Relaxed structures from a DFT study of Al at the coincidence interface of Ru(0001) with β-Si3N4(0001)

They can include metastable forms and reference structures, such as a clean host or a free molecule. Learned potentials proposed many of the starting structures, and made any amorphous part.

A slab (AlN96Ru149Si72), relaxed in r2SCAN with the first 67 atoms held:
318
Lattice="13.5215 0 0 -6.7608 11.71 0 0 0 35.77" pbc="T T F"
N 11.282 1.07 15.294
N 2.063 1.39 15.295
N 6.953 1.432 15.294
N 4.525 4.998 15.295
N 0.169 5.326 15.295
N 8.827 5.316 15.28
N -2.257 8.893 15.28
N 2.044 9.211 15.294
N 6.948 9.215 15.28
Si 5.221 1.648 15.429
Si -1.186 2.462 15.429
Si 9.543 3.704 15.356
Si -1.563 5.524 15.421
Si 5.563 6.399 15.421
Si 2.723 7.604 15.429
Si 5.194 9.401 15.356
Si -1.219 10.318 15.356
Si -4.003 11.5 15.421
N 4.496 0.027 15.486
N -2.228 3.9 15.486
N 4.488 7.787 15.486
N 9.013 0.001 16.692
Si 10.805 0.17 16.692
Si 7.971 1.469 16.692
N 8.974 2.833 16.679
N 2.252 3.904 16.69
Si 8.375 6.158 16.708
N -4.508 7.808 16.66
Si -2.761 8.08 16.708
Si 7.904 9.185 16.708
Si 1.502 10.075 16.692
N -0.181 10.261 16.679
N 4.724 10.329 16.679
Si 1.597 2.174 16.758
N -0.166 2.264 16.848
N 4.882 2.631 16.848
Si 4.079 4.202 16.758
Si 1.082 5.337 16.758
N 2.041 6.818 16.848
N -2.109 6.414 16.856
N 6.606 6.427 16.856
N -4.501 10.583 16.856
Ru -3.128 5.488 18.645
Ru 6.313 7.772 18.645
Ru -3.189 10.163 18.645
Ru 2.24 0.791 18.666
Ru -0.457 0.888 18.69
Ru 6.22 3.066 18.69
Ru 9.002 3.11 18.708
Ru 4.955 5.45 18.666
Ru 7.588 5.405 18.734
Ru -0.438 5.472 18.666
Ru -1.716 7.775 18.734
Ru 0.995 7.76 18.69
Ru -0.434 10.147 18.708
Ru -5.877 10.243 18.734
Ru 4.95 10.166 18.708
Ru 4.944 0.763 18.763
Ru 3.578 3.05 18.85
Ru -1.814 3.144 18.763
Ru 0.849 3.183 18.85
Ru 2.329 5.48 18.85
Ru -4.508 7.808 18.815
Ru 3.627 7.806 18.763
Ru 7.614 0.785 18.866
Ru 10.392 0.82 18.866
Ru 2.272 10.108 18.866
N 4.504 0.002 6.499
N -2.253 3.906 6.499
N 4.506 7.806 6.499
N 11.256 1.064 6.699
N 2.05 1.436 6.705
N 6.972 1.413 6.699
N 4.492 4.963 6.705
N 0.216 5.314 6.705
N 8.81 5.338 6.693
N -2.267 8.867 6.693
N 2.051 9.238 6.699
N 6.976 9.219 6.693
Si 2.809 0.046 6.944
Si 5.39 1.45 6.945
Si 12.079 2.415 6.945
Si 9.57 3.948 6.933
Si -1.367 5.352 6.944
Si 5.316 6.315 6.944
Si 2.81 7.849 6.945
Si 5.393 9.256 6.933
Si -1.444 10.22 6.933
Si 10.762 0.187 8.048
Si 7.978 1.423 8.048
Si 8.298 6.202 8.045
Si -2.76 7.992 8.045
Si 7.98 9.23 8.045
Si 1.539 10.103 8.048
N 9.013 0.001 8.076
Si 1.538 2.298 8.057
N 9.059 2.851 8.139
N 2.252 3.905 8.085
Si 4.001 4.089 8.057
Si 1.219 5.326 8.057
N -4.508 7.808 8.07
N 4.697 10.246 8.139
N -0.238 10.326 8.139
N 4.696 2.439 8.154
N -0.238 2.521 8.154
N -2.064 6.343 8.15
N 6.522 6.423 8.15
N 2.299 6.753 8.154
N -4.462 10.658 8.15
N 4.505 0.001 9.552
N 11.294 1.003 9.568
N 1.978 1.429 9.575
N 7.005 1.475 9.568
Si 5.248 1.623 9.622
Si -1.221 2.451 9.622
Si 9.491 3.737 9.605
N -2.255 3.905 9.552
N 4.533 4.905 9.575
N 8.739 5.332 9.562
N 0.246 5.379 9.575
Si -1.512 5.526 9.62
Si 5.539 6.354 9.62
Si 2.731 7.639 9.622
N 4.506 7.807 9.552
N -2.228 8.808 9.562
N 1.98 9.235 9.568
N 7.007 9.283 9.562
Si 5.249 9.43 9.605
Si -1.222 10.257 9.605
Si -4.031 11.544 9.62
N 9.013 0.001 11.018
Si 10.769 0.186 11.004
Si 7.976 1.429 11.004
Si 1.534 2.293 11.013
N -0.229 2.47 11.049
N 4.736 2.473 11.049
N 9.012 2.868 11.026
N 2.252 3.905 11.024
Si 4.007 4.088 11.013
Si 1.216 5.333 11.013
Si 8.294 6.198 10.998
N -2.024 6.376 11.046
N 6.531 6.372 11.046
N 2.251 6.771 11.049
N -4.508 7.808 11.004
Si -2.754 7.99 10.998
Si 7.979 9.236 10.998
Si 1.534 10.099 11.004
N -0.229 10.277 11.026
N 4.736 10.279 11.026
N -4.511 10.675 11.046
N 11.289 1.031 12.449
N 6.984 1.457 12.449
N 8.771 5.327 12.44
N -2.239 8.838 12.44
N 2.007 9.226 12.449
N 6.986 9.258 12.44
N 4.503 0.003 12.497
N 2.009 1.422 12.458
Si 5.223 1.619 12.5
Si -1.212 2.475 12.5
Si 9.512 3.72 12.467
N -2.252 3.906 12.496
N 4.524 4.935 12.458
N 0.224 5.357 12.458
Si -1.535 5.52 12.496
Si 5.546 6.377 12.496
Si 2.747 7.62 12.5
N 4.506 7.804 12.496
Si 5.224 9.419 12.466
Si -1.218 10.284 12.467
Si -4.014 11.526 12.496
N 9.013 0.001 13.916
Si 10.776 0.182 13.882
Si 7.975 1.437 13.882
Si 1.537 2.287 13.895
N -0.219 2.464 13.943
N 4.736 2.485 13.943
N 9.019 2.868 13.894
N 2.252 3.905 13.923
Si 4.011 4.094 13.895
Si 1.209 5.333 13.895
Si 8.296 6.196 13.872
N -2.031 6.381 13.939
N 6.539 6.376 13.939
N 2.241 6.765 13.943
N -4.508 7.808 13.895
Si -2.753 7.993 13.872
Si 7.975 9.235 13.872
Si 1.528 10.094 13.882
N -0.233 10.283 13.894
N 4.732 10.273 13.893
N -4.511 10.667 13.939
Ru 0.913 1.537 20.811
Ru 3.592 1.502 20.828
Ru 6.286 1.567 20.814
Ru 11.735 1.574 20.82
Ru -0.494 3.942 20.838
Ru 4.968 3.926 20.808
Ru 7.647 3.889 20.795
Ru 10.34 3.921 20.766
Ru 0.873 6.242 20.807
Ru 9.008 6.203 20.79
Ru 3.661 6.262 20.828
Ru -3.118 8.604 20.791
Ru -0.434 8.585 20.794
Ru 2.259 8.563 20.818
Ru 4.983 8.6 20.767
Ru 7.627 8.61 20.79
Ru -1.807 10.896 20.767
Ru 6.303 10.947 20.794
Ru 8.989 1.58 20.886
Ru 2.252 3.903 20.852
Ru -1.828 6.236 20.871
Ru 6.312 6.27 20.872
Ru -4.493 10.912 20.878
Ru 0.893 10.898 20.888
Ru 3.633 10.937 20.896
Ru 2.25 0.775 22.942
Ru 0.885 3.121 22.944
Ru 3.619 3.113 22.947
Ru -0.457 5.474 22.947
Ru 2.257 5.486 22.946
Ru 4.963 5.466 22.944
Ru 7.665 5.463 22.94
Ru 10.346 5.463 22.945
Ru -1.802 7.813 22.941
Ru 6.311 7.824 22.946
Ru -3.143 10.141 22.949
Ru 4.976 10.139 22.95
Ru 7.656 10.15 22.937
Ru 4.964 0.766 22.964
Ru 7.643 0.779 22.957
Ru 10.365 0.798 22.954
Ru 13.067 0.782 22.983
Ru 6.306 3.119 22.953
Ru 9.011 3.146 22.951
Ru 11.697 3.134 22.958
Ru 0.905 7.81 22.954
Ru 3.615 7.818 22.965
Ru 9.013 7.806 22.959
Ru -0.471 10.14 22.956
Ru 2.263 10.141 22.96
Ru 0.904 1.562 25.084
Ru 3.603 1.561 25.107
Ru 6.306 1.563 25.121
Ru 9.01 1.562 25.112
Ru 11.719 1.563 25.087
Ru -0.451 3.903 25.104
Ru 2.253 3.904 25.085
Ru 4.952 3.904 25.112
Ru 7.66 3.904 25.108
Ru 10.36 3.907 25.11
Ru -1.81 6.245 25.114
Ru 0.902 6.242 25.11
Ru 3.604 6.241 25.114
Ru 6.31 6.249 25.116
Ru 9.011 6.244 25.109
Ru -3.155 8.584 25.1
Ru -0.453 8.585 25.11
Ru 2.251 8.58 25.113
Ru 4.961 8.588 25.111
Ru 7.661 8.587 25.101
Ru -4.509 10.926 25.111
Ru -1.804 10.925 25.113
Ru 0.9 10.927 25.115
Ru 3.607 10.93 25.11
Ru 6.313 10.926 25.085
Ru 2.269 0.772 27.239
Ru 7.673 0.78 27.246
Ru 10.349 0.771 27.244
Al 13.069 0.78 27.242
Ru 0.899 3.139 27.242
Ru 3.603 3.119 27.245
Ru 9.011 3.122 27.245
Ru -0.453 5.465 27.235
Ru 2.247 5.452 27.246
Ru 4.958 5.461 27.239
Ru 7.66 5.462 27.243
Ru 10.367 5.454 27.249
Ru -1.811 7.804 27.238
Ru 0.902 7.801 27.246
Ru 6.311 7.808 27.246
Ru -5.844 10.135 27.242
Ru -3.156 10.143 27.243
Ru -0.452 10.149 27.239
Ru 2.25 10.146 27.242
Ru 4.942 10.14 27.244
Ru 4.943 0.779 27.256
Ru -1.806 3.14 27.253
Ru 6.307 3.124 27.252
Ru 3.612 7.814 27.256
Ru 9.006 7.816 27.259
Ru 0.909 1.567 29.295
Ru 3.595 1.555 29.294
Ru 6.31 1.556 29.285
Ru 9.022 1.556 29.295
Ru 11.707 1.566 29.294
Ru -0.454 3.922 29.276
Ru 2.244 3.893 29.285
Ru 4.964 3.906 29.292
Ru 7.65 3.909 29.292
Ru 10.37 3.897 29.293
Ru -1.801 6.248 29.295
Ru 0.901 6.247 29.29
Ru 3.599 6.248 29.283
Ru 6.306 6.227 29.297
Ru 9.016 6.247 29.285
Ru -3.15 8.584 29.294
Ru -0.454 8.587 29.281
Ru 2.244 8.58 29.291
Ru 4.959 8.596 29.293
Ru 7.659 8.596 29.294
Ru -4.494 10.922 29.282
Ru -1.801 10.92 29.291
Ru 0.897 10.923 29.291
Ru 3.587 10.922 29.278
Ru 6.309 10.91 29.294

A slab (AlN96Ru150Si72), relaxed in r2SCAN with the first 67 atoms held:
319
Lattice="13.5215 0 0 -6.7608 11.71 0 0 0 35.77" pbc="T T F"
N 11.282 1.07 15.294
N 2.063 1.39 15.295
N 6.953 1.432 15.294
N 4.525 4.998 15.295
N 0.169 5.326 15.295
N 8.827 5.316 15.28
N -2.257 8.893 15.28
N 2.044 9.211 15.294
N 6.948 9.215 15.28
Si 5.221 1.648 15.429
Si -1.186 2.462 15.429
Si 9.543 3.704 15.356
Si -1.563 5.524 15.421
Si 5.563 6.399 15.421
Si 2.723 7.604 15.429
Si 5.194 9.401 15.356
Si -1.219 10.318 15.356
Si -4.003 11.5 15.421
N 4.496 0.027 15.486
N -2.228 3.9 15.486
N 4.488 7.787 15.486
N 9.013 0.001 16.692
Si 10.805 0.17 16.692
Si 7.971 1.469 16.692
N 8.974 2.833 16.679
N 2.252 3.904 16.69
Si 8.375 6.158 16.708
N -4.508 7.808 16.66
Si -2.761 8.08 16.708
Si 7.904 9.185 16.708
Si 1.502 10.075 16.692
N -0.181 10.261 16.679
N 4.724 10.329 16.679
Si 1.597 2.174 16.758
N -0.166 2.264 16.848
N 4.882 2.631 16.848
Si 4.079 4.202 16.758
Si 1.082 5.337 16.758
N 2.041 6.818 16.848
N -2.109 6.414 16.856
N 6.606 6.427 16.856
N -4.501 10.583 16.856
Ru -3.128 5.488 18.645
Ru 6.313 7.772 18.645
Ru -3.189 10.163 18.645
Ru 2.24 0.791 18.666
Ru -0.457 0.888 18.69
Ru 6.22 3.066 18.69
Ru 9.002 3.11 18.708
Ru 4.955 5.45 18.666
Ru 7.588 5.405 18.734
Ru -0.438 5.472 18.666
Ru -1.716 7.775 18.734
Ru 0.995 7.76 18.69
Ru -0.434 10.147 18.708
Ru -5.877 10.243 18.734
Ru 4.95 10.166 18.708
Ru 4.944 0.763 18.763
Ru 3.578 3.05 18.85
Ru -1.814 3.144 18.763
Ru 0.849 3.183 18.85
Ru 2.329 5.48 18.85
Ru -4.508 7.808 18.815
Ru 3.627 7.806 18.763
Ru 7.614 0.785 18.866
Ru 10.392 0.82 18.866
Ru 2.272 10.108 18.866
Al 3.238 3.013 5.961
N 4.514 0.03 6.495
N 11.249 3.916 6.491
N 4.48 7.783 6.487
Si 5.308 1.744 6.65
N 11.257 1.064 6.69
N 2.147 1.524 6.71
N 6.928 1.514 6.685
N 4.435 4.922 6.743
N 0.205 5.301 6.677
N 8.797 5.351 6.681
N -2.264 8.905 6.702
N 6.948 9.205 6.681
N 2.039 9.254 6.69
Si 2.881 0.047 6.942
Si 12.049 2.429 6.945
Si 9.538 3.95 6.927
Si -1.384 5.358 6.932
Si 2.785 7.864 6.938
Si 5.367 9.246 6.932
Si -1.453 10.274 6.942
Si 5.276 6.3 6.952
N 2.289 3.887 7.936
N 8.993 0.019 8.048
Si 10.736 0.197 8.04
Si 7.921 1.436 8.012
Si 1.203 5.354 8.03
Si 8.294 6.209 8.039
Si -2.761 8.016 8.037
Si 7.958 9.239 8.03
Si 1.523 10.125 8.044
Si 1.499 2.291 8.123
N -0.243 2.512 8.147
N 9.052 2.855 8.134
N -2.057 6.357 8.136
N 6.493 6.396 8.14
N 2.292 6.755 8.143
N 9.002 7.824 8.054
N -0.24 10.343 8.142
N 4.679 10.252 8.127
N -4.528 10.72 8.119
N 4.715 2.497 8.204
Si 4.071 4.108 8.213
N 4.486 0.002 9.539
N -2.254 3.908 9.532
N 0.259 5.361 9.547
N 4.498 7.827 9.535
N 6.999 9.286 9.549
N 11.286 1.004 9.559
N 1.967 1.434 9.576
N 6.999 1.469 9.56
Si 5.252 1.62 9.599
Si -1.239 2.449 9.633
Si 9.48 3.738 9.598
N 4.525 4.959 9.643
N 8.736 5.343 9.552
Si -1.513 5.528 9.61
Si 5.544 6.401 9.643
Si 2.72 7.656 9.623
N -2.239 8.82 9.556
N 1.972 9.244 9.556
Si 5.241 9.451 9.601
Si -1.226 10.268 9.603
Si -4.031 11.541 9.623
N 9.009 0.004 11.002
Si 10.759 0.19 11.007
Si 7.968 1.431 10.995
Si 1.524 2.297 11.032
N -0.234 2.471 11.043
N 4.739 2.469 11.048
N 9.009 2.872 11.016
N 2.256 3.905 10.976
Si 1.219 5.339 11.008
Si 8.3 6.204 11.001
N -2.013 6.38 11.03
N 6.537 6.392 11.049
N 2.245 6.778 11.037
N -4.507 7.813 10.989
Si -2.753 7.996 10.996
Si 7.973 9.235 10.997
Si 1.527 10.105 11.004
N -0.235 10.28 11.02
N 4.734 10.288 11.02
N -4.524 10.68 11.035
Si 4.016 4.076 11.06
N 11.285 1.034 12.445
N 6.985 1.457 12.443
N 8.772 5.33 12.433
N 0.227 5.354 12.443
N -2.24 8.839 12.434
N 2.003 9.228 12.441
N 6.983 9.258 12.432
N 4.5 0.002 12.484
N 2.007 1.423 12.454
Si 5.226 1.617 12.502
Si -1.218 2.476 12.506
Si 9.509 3.721 12.465
N -2.253 3.909 12.478
N 4.526 4.938 12.474
Si -1.534 5.521 12.493
Si 5.546 6.384 12.508
Si 2.741 7.625 12.502
N 4.502 7.806 12.479
Si 5.222 9.424 12.467
Si -1.219 10.284 12.468
Si -4.013 11.524 12.498
N 9.013 0.001 13.902
Si 10.773 0.184 13.888
Si 7.974 1.437 13.885
Si 1.537 2.286 13.904
N -0.219 2.465 13.935
N 4.734 2.482 13.937
N 9.019 2.869 13.885
N 2.252 3.904 13.899
Si 4.011 4.091 13.912
Si 1.207 5.333 13.898
Si 8.3 6.196 13.878
N -2.028 6.382 13.928
N 6.541 6.379 13.935
N 2.239 6.766 13.933
N -4.508 7.809 13.881
Si -2.753 7.995 13.877
Si 7.972 9.234 13.877
Si 1.528 10.095 13.888
N -0.233 10.283 13.887
N 4.731 10.274 13.886
N -4.514 10.668 13.93
Ru 0.914 1.539 20.808
Ru 3.59 1.502 20.83
Ru 6.286 1.565 20.815
Ru 11.733 1.575 20.816
Ru -0.496 3.942 20.829
Ru 4.968 3.925 20.808
Ru 7.648 3.887 20.794
Ru 10.34 3.92 20.768
Ru 0.873 6.242 20.807
Ru 9.008 6.202 20.79
Ru 3.661 6.261 20.829
Ru -3.117 8.603 20.79
Ru -0.433 8.584 20.794
Ru 2.259 8.563 20.817
Ru 4.985 8.599 20.768
Ru 7.627 8.61 20.79
Ru -1.807 10.896 20.767
Ru 6.304 10.945 20.793
Ru 8.991 1.58 20.888
Ru 2.252 3.902 20.852
Ru -1.828 6.235 20.872
Ru 6.312 6.27 20.872
Ru -4.49 10.912 20.871
Ru 0.893 10.898 20.887
Ru 3.634 10.936 20.889
Ru 2.248 0.774 22.945
Ru 0.883 3.118 22.949
Ru 3.617 3.111 22.948
Ru -0.456 5.472 22.944
Ru 2.256 5.482 22.948
Ru 4.964 5.465 22.944
Ru 7.664 5.461 22.94
Ru 10.348 5.46 22.946
Ru -1.802 7.812 22.941
Ru 6.311 7.825 22.947
Ru -3.144 10.14 22.947
Ru 7.655 10.149 22.94
Ru 4.962 0.765 22.964
Ru 7.645 0.777 22.958
Ru 10.369 0.796 22.958
Ru 13.065 0.784 22.954
Ru 6.306 3.118 22.953
Ru 9.012 3.144 22.954
Ru 11.701 3.128 22.964
Ru 0.906 7.809 22.953
Ru 3.616 7.819 22.964
Ru 9.013 7.807 22.959
Ru -0.471 10.138 22.955
Ru 2.264 10.14 22.957
Ru 4.976 10.14 22.955
Ru 0.903 1.562 25.111
Ru 3.601 1.56 25.109
Ru 6.306 1.563 25.114
Ru 9.011 1.561 25.113
Ru 11.722 1.56 25.115
Ru -0.451 3.904 25.109
Ru 2.252 3.902 25.087
Ru 4.954 3.904 25.111
Ru 7.658 3.904 25.107
Ru 10.362 3.906 25.111
Ru -1.807 6.244 25.115
Ru 0.899 6.24 25.111
Ru 3.606 6.241 25.11
Ru 6.31 6.246 25.114
Ru 9.01 6.243 25.103
Ru -3.155 8.584 25.102
Ru -0.453 8.583 25.107
Ru 2.25 8.58 25.114
Ru 4.961 8.587 25.113
Ru 7.661 8.588 25.102
Ru -4.507 10.924 25.116
Ru -1.806 10.923 25.113
Ru 0.901 10.925 25.115
Ru 3.605 10.928 25.115
Ru 6.311 10.928 25.109
Ru -0.449 0.778 27.248
Ru 2.252 0.778 27.237
Ru 4.955 0.776 27.25
Ru 7.661 0.778 27.24
Ru 10.365 0.778 27.24
Ru 0.9 3.12 27.241
Ru 3.604 3.119 27.241
Ru 6.307 3.121 27.248
Ru 9.011 3.121 27.241
Ru -0.453 5.461 27.236
Ru 2.253 5.462 27.24
Ru 4.956 5.462 27.236
Ru 7.662 5.463 27.239
Ru 10.362 5.464 27.242
Ru -1.807 7.804 27.24
Ru 0.898 7.801 27.249
Ru 6.311 7.805 27.242
Ru -3.157 10.142 27.242
Ru -0.452 10.143 27.241
Ru 2.252 10.145 27.241
Ru 4.958 10.147 27.241
Ru 7.661 10.143 27.24
Ru 11.717 3.121 27.251
Ru 3.606 7.803 27.251
Ru 9.013 7.803 27.253
Ru 0.899 1.562 29.289
Ru 3.605 1.557 29.288
Ru 6.309 1.56 29.288
Ru 9.012 1.558 29.288
Ru 11.718 1.557 29.288
Ru -0.453 3.899 29.288
Ru 2.253 3.9 29.28
Ru 4.953 3.898 29.288
Ru 7.662 3.901 29.287
Ru 10.363 3.902 29.287
Ru -1.803 6.242 29.293
Ru 0.903 6.241 29.288
Ru 3.604 6.242 29.288
Ru 6.307 6.241 29.293
Ru 9.012 6.242 29.29
Ru -3.156 8.584 29.29
Ru -0.454 8.584 29.288
Ru 2.25 8.581 29.288
Ru 4.96 8.585 29.288
Ru 7.66 8.584 29.29
Ru -4.509 10.928 29.294
Ru -1.806 10.923 29.288
Ru 0.901 10.927 29.288
Ru 3.603 10.927 29.289
Ru 6.31 10.924 29.287

A slab (AlN96Ru150Si72), relaxed in r2SCAN with the first 67 atoms held:
319
Lattice="13.5215 0 0 -6.7608 11.71 0 0 0 35.77" pbc="T T F"
N 11.282 1.07 15.294
N 2.063 1.39 15.295
N 6.953 1.432 15.294
N 4.525 4.998 15.295
N 0.169 5.326 15.295
N 8.827 5.316 15.28
N -2.257 8.893 15.28
N 2.044 9.211 15.294
N 6.948 9.215 15.28
Si 5.221 1.648 15.429
Si -1.186 2.462 15.429
Si 9.543 3.704 15.356
Si -1.563 5.524 15.421
Si 5.563 6.399 15.421
Si 2.723 7.604 15.429
Si 5.194 9.401 15.356
Si -1.219 10.318 15.356
Si -4.003 11.5 15.421
N 4.496 0.027 15.486
N -2.228 3.9 15.486
N 4.488 7.787 15.486
N 9.013 0.001 16.692
Si 10.805 0.17 16.692
Si 7.971 1.469 16.692
N 8.974 2.833 16.679
N 2.252 3.904 16.69
Si 8.375 6.158 16.708
N -4.508 7.808 16.66
Si -2.761 8.08 16.708
Si 7.904 9.185 16.708
Si 1.502 10.075 16.692
N -0.181 10.261 16.679
N 4.724 10.329 16.679
Si 1.597 2.174 16.758
N -0.166 2.264 16.848
N 4.882 2.631 16.848
Si 4.079 4.202 16.758
Si 1.082 5.337 16.758
N 2.041 6.818 16.848
N -2.109 6.414 16.856
N 6.606 6.427 16.856
N -4.501 10.583 16.856
Ru -3.128 5.488 18.645
Ru 6.313 7.772 18.645
Ru -3.189 10.163 18.645
Ru 2.24 0.791 18.666
Ru -0.457 0.888 18.69
Ru 6.22 3.066 18.69
Ru 9.002 3.11 18.708
Ru 4.955 5.45 18.666
Ru 7.588 5.405 18.734
Ru -0.438 5.472 18.666
Ru -1.716 7.775 18.734
Ru 0.995 7.76 18.69
Ru -0.434 10.147 18.708
Ru -5.877 10.243 18.734
Ru 4.95 10.166 18.708
Ru 4.944 0.763 18.763
Ru 3.578 3.05 18.85
Ru -1.814 3.144 18.763
Ru 0.849 3.183 18.85
Ru 2.329 5.48 18.85
Ru -4.508 7.808 18.815
Ru 3.627 7.806 18.763
Ru 7.614 0.785 18.866
Ru 10.392 0.82 18.866
Ru 2.272 10.108 18.866
Al -5.507 10.004 5.254
N 11.27 3.895 6.499
N 4.54 7.794 6.496
N -2.287 11.69 6.489
N 11.286 1.046 6.692
N 2.034 1.405 6.719
N 6.933 1.405 6.717
N 4.481 4.949 6.699
N 0.215 5.317 6.702
N 8.805 5.328 6.69
N -2.28 8.852 6.679
N 2.105 9.245 6.696
N 7.002 9.301 6.684
Si -4.113 11.597 6.687
Si 12.097 2.408 6.95
Si 9.572 3.94 6.935
Si -1.366 5.343 6.946
Si 5.324 6.28 6.947
Si 2.82 7.835 6.948
Si -1.476 10.229 6.917
Si 5.341 1.401 6.955
Si 5.366 9.243 6.95
Si 10.76 0.201 8.049
Si 7.956 1.417 8.044
Si 1.56 2.275 8.048
Si 8.302 6.183 8.049
Si -2.749 7.987 8.041
Si 1.532 10.101 8.039
N 9.058 2.842 8.135
N 2.251 3.902 8.084
Si 3.995 4.067 8.059
Si 1.217 5.312 8.056
N -2.071 6.334 8.148
N 6.525 6.444 8.144
N 2.302 6.747 8.149
N 9.006 7.8 8.054
Si 8.027 9.241 8.149
N 4.729 10.246 8.142
N -0.244 10.297 8.118
N 2.253 11.708 8.064
N 4.684 2.431 8.16
N -0.233 2.525 8.161
N -4.483 10.651 8.171
N 4.5 7.804 9.544
N -2.245 11.703 9.549
N 11.293 1.002 9.566
N 1.988 1.431 9.578
N 7.004 1.471 9.57
Si 5.243 1.616 9.621
Si -1.214 2.453 9.624
Si 9.491 3.727 9.606
N 11.265 3.902 9.55
N 4.538 4.902 9.57
N 8.735 5.326 9.56
N 0.244 5.38 9.573
Si -1.513 5.522 9.623
Si 5.534 6.349 9.624
Si 2.72 7.637 9.622
N -2.228 8.8 9.555
N 1.982 9.236 9.56
N 6.989 9.258 9.574
Si 5.234 9.419 9.628
Si -1.219 10.254 9.595
Si -4.023 11.55 9.586
N 9.012 -0.001 11.012
Si 10.763 0.19 11.007
Si 7.972 1.427 11.006
Si 1.539 2.289 11.01
N -0.227 2.469 11.05
N 4.738 2.472 11.049
N 9.011 2.864 11.026
N 2.254 3.905 11.02
Si 4.009 4.083 11.013
Si 1.216 5.328 11.014
Si 8.293 6.196 11
N -2.026 6.373 11.044
N 6.529 6.373 11.042
N 2.248 6.77 11.046
N 9.012 7.808 10.993
Si -2.752 7.989 10.997
Si 7.987 9.243 11.017
Si 1.532 10.097 11.003
N -0.229 10.268 11.019
N 4.732 10.28 11.03
N -4.512 10.681 11.036
N 11.288 1.032 12.448
N 6.983 1.454 12.449
N 8.77 5.327 12.437
N -2.239 8.837 12.436
N 2.008 9.225 12.446
N 6.985 9.259 12.443
N 4.503 0.002 12.492
N 2.01 1.423 12.457
Si 5.222 1.617 12.501
Si -1.21 2.475 12.501
Si 9.513 3.718 12.467
N -2.252 3.906 12.493
N 4.525 4.935 12.455
N 0.224 5.356 12.456
Si -1.535 5.519 12.498
Si 5.544 6.375 12.498
Si 2.745 7.619 12.501
N 4.506 7.804 12.489
Si 5.222 9.418 12.474
Si -1.218 10.284 12.463
Si -4.014 11.527 12.489
N 9.013 0 13.911
Si 10.774 0.184 13.884
Si 7.974 1.436 13.884
Si 1.539 2.286 13.896
N -0.219 2.464 13.941
N 4.736 2.485 13.941
N 9.019 2.867 13.892
N 2.253 3.905 13.918
Si 4.011 4.094 13.896
Si 1.209 5.331 13.896
Si 8.297 6.196 13.874
N -2.031 6.381 13.937
N 6.539 6.376 13.936
N 2.241 6.765 13.94
N -4.508 7.808 13.889
Si -2.752 7.994 13.873
Si 7.978 9.237 13.878
Si 1.527 10.093 13.883
N -0.233 10.281 13.889
N 4.731 10.274 13.893
N -4.511 10.668 13.935
Ru 0.915 1.537 20.808
Ru 3.59 1.501 20.829
Ru 6.286 1.564 20.815
Ru 11.734 1.575 20.816
Ru -0.495 3.941 20.829
Ru 4.968 3.924 20.808
Ru 7.649 3.886 20.795
Ru 10.34 3.919 20.768
Ru 0.873 6.241 20.807
Ru 9.008 6.201 20.79
Ru 3.661 6.26 20.829
Ru -3.117 8.602 20.791
Ru -0.434 8.583 20.795
Ru 2.259 8.562 20.817
Ru 4.985 8.599 20.769
Ru 7.627 8.609 20.791
Ru -1.807 10.895 20.767
Ru 6.304 10.944 20.794
Ru 8.991 1.579 20.888
Ru 2.252 3.901 20.853
Ru -1.828 6.234 20.871
Ru 6.312 6.269 20.871
Ru -4.489 10.911 20.87
Ru 0.894 10.897 20.888
Ru 3.634 10.935 20.889
Ru 2.248 0.772 22.945
Ru 0.883 3.116 22.949
Ru 3.618 3.109 22.948
Ru -0.456 5.47 22.944
Ru 2.256 5.481 22.948
Ru 4.964 5.463 22.944
Ru 7.665 5.459 22.939
Ru 10.349 5.458 22.947
Ru -1.802 7.809 22.94
Ru 6.312 7.822 22.947
Ru -3.144 10.138 22.947
Ru 7.656 10.147 22.94
Ru 4.962 0.762 22.965
Ru 7.646 0.775 22.958
Ru 10.369 0.794 22.958
Ru 13.066 0.782 22.954
Ru 6.306 3.116 22.953
Ru 9.012 3.142 22.954
Ru 11.702 3.126 22.964
Ru 0.906 7.807 22.953
Ru 3.616 7.817 22.965
Ru 9.013 7.805 22.959
Ru -0.471 10.136 22.955
Ru 2.265 10.138 22.957
Ru 4.976 10.138 22.955
Ru 0.903 1.558 25.111
Ru 3.602 1.557 25.109
Ru 6.306 1.56 25.114
Ru 9.012 1.558 25.114
Ru 11.722 1.557 25.115
Ru -0.45 3.901 25.109
Ru 2.253 3.899 25.088
Ru 4.954 3.9 25.111
Ru 7.659 3.901 25.107
Ru 10.362 3.903 25.112
Ru -1.807 6.241 25.115
Ru 0.899 6.237 25.111
Ru 3.606 6.238 25.11
Ru 6.31 6.243 25.114
Ru 9.011 6.24 25.103
Ru -3.154 8.581 25.102
Ru -0.452 8.58 25.107
Ru 2.251 8.577 25.114
Ru 4.961 8.585 25.113
Ru 7.662 8.585 25.102
Ru -4.507 10.921 25.116
Ru -1.805 10.919 25.113
Ru 0.902 10.922 25.115
Ru 3.605 10.925 25.116
Ru 6.312 10.925 25.109
Ru 2.253 0.774 27.237
Ru 4.956 0.772 27.25
Ru 7.661 0.774 27.24
Ru 10.365 0.774 27.241
Ru 13.073 0.774 27.248
Ru 0.9 3.116 27.241
Ru 3.604 3.115 27.241
Ru 6.308 3.117 27.248
Ru 9.011 3.117 27.241
Ru -0.452 5.457 27.237
Ru 2.253 5.458 27.24
Ru 4.957 5.458 27.236
Ru 7.663 5.459 27.239
Ru 10.363 5.46 27.242
Ru -1.806 7.8 27.24
Ru 0.899 7.798 27.249
Ru 6.312 7.801 27.242
Ru -3.157 10.138 27.242
Ru -0.452 10.139 27.241
Ru 2.253 10.141 27.242
Ru 4.959 10.143 27.241
Ru 7.662 10.139 27.24
Ru 11.717 3.117 27.251
Ru 3.607 7.799 27.251
Ru 9.013 7.8 27.253
Ru 0.9 1.558 29.289
Ru 3.605 1.552 29.288
Ru 6.31 1.556 29.288
Ru 9.013 1.554 29.288
Ru 11.719 1.552 29.288
Ru -0.452 3.895 29.288
Ru 2.254 3.896 29.281
Ru 4.954 3.893 29.288
Ru 7.662 3.896 29.287
Ru 10.364 3.898 29.288
Ru -1.803 6.237 29.293
Ru 0.904 6.237 29.288
Ru 3.605 6.238 29.288
Ru 6.308 6.237 29.293
Ru 9.013 6.238 29.29
Ru -3.156 8.58 29.29
Ru -0.453 8.58 29.288
Ru 2.251 8.577 29.288
Ru 4.96 8.581 29.288
Ru 7.661 8.579 29.29
Ru -4.509 10.924 29.294
Ru -1.805 10.919 29.288
Ru 0.902 10.922 29.288
Ru 3.604 10.923 29.289
Ru 6.311 10.92 29.287
